Relaxed point defects in Hg4BeSe5 (I-4)

Each is one defect in a periodic cell, named by the atoms that it adds and removes. Nearby atoms may have rearranged, and its site needn't be the most stable one. Unless it was free, the lattice is the bulk crystal's, which may come from another functional.

One interstitial S atom (Be7Hg28SSe35), relaxed in r2SCAN+rVV10 with the lattice free:
71
Lattice="0.0842 -9.3236 0.0059 9.4358 -0.0841 0.0274 -13.9664 -13.8722 20.8316" pbc="T T T"
Be 0.119 -9.319 0.08
Hg 7.651 -5.89 0.416
Se 7.796 -10.16 1.268
Se 1.822 -8.524 1.304
Se 0.243 -4.637 1.551
Se 5.546 -6.487 1.831
Se 4.003 -3.05 1.753
Hg 2.876 -10.294 2.942
Hg -0.87 -2.635 2.876
Hg 1.128 -6.644 3.049
Be 4.809 -4.728 3.017
Hg 6.83 -8.539 3.113
Se 6.536 -3.952 4.221
Se 3.154 -5.474 4.333
Se 4.809 -9.418 4.549
Se 0.934 -10.994 4.673
Se -0.671 -7.642 4.718
Hg -3.611 -11.35 5.919
Hg -1.939 -5.595 5.945
Hg 2.118 -13.01 5.952
Be 0.132 -9.337 5.953
Hg 3.889 -7.4 5.999
Se -1.576 -10.102 7.189
Se 1.823 -8.602 7.237
Se 0.146 -13.992 7.435
Se 4.076 -12.382 7.681
Se -3.812 -6.327 7.7
Hg 1.059 -6.664 8.849
Be -4.551 -13.958 8.93
Hg -0.785 -11.974 8.879
Hg 2.909 -10.331 8.949
Hg -2.519 -8.351 8.933
Se -6.298 -14.681 10.157
Se -2.855 -13.152 10.161
Se -4.56 -9.258 10.398
Se 0.957 -11.044 10.631
Se -0.648 -7.617 10.661
Hg -5.612 -16.622 11.798
Hg -3.799 -11.324 11.841
Hg -1.804 -14.854 11.88
Hg -7.433 -13.062 11.949
Be 0.134 -9.353 11.851
Se -1.556 -10.209 13.044
Se -7.52 -17.934 13.137
Se -3.849 -15.527 13.483
Se 0.107 -14.068 13.56
Se -5.457 -12.294 13.602
Hg -2.457 -17.578 14.368
Hg -8.02 -15.963 14.765
Be -4.537 -13.895 14.885
Hg -0.795 -11.917 14.937
Hg -6.609 -10.314 15.011
Se -2.983 -12.867 16.114
Se -4.522 -18.488 16.226
Se -6.12 -14.732 16.2
Se -8.36 -20.419 16.703
Se -1.765 -16.889 16.787
S -9.011 -16.838 17.046
Hg -3.671 -20.253 17.932
Hg -11.372 -14.326 17.858
Be -8.853 -18.656 17.981
Hg -5.356 -16.646 17.95
Hg -7.216 -13.138 18.003
Se -10.77 -19.34 19.091
Se -7.183 -18.061 19.346
Se -9.265 -14.033 19.408
Se -5.192 -21.604 19.641
Se -13.103 -15.485 19.644
Hg -11.808 -17.554 20.728
Hg -10.089 -21.244 20.77
Hg -8.203 -16.123 20.764
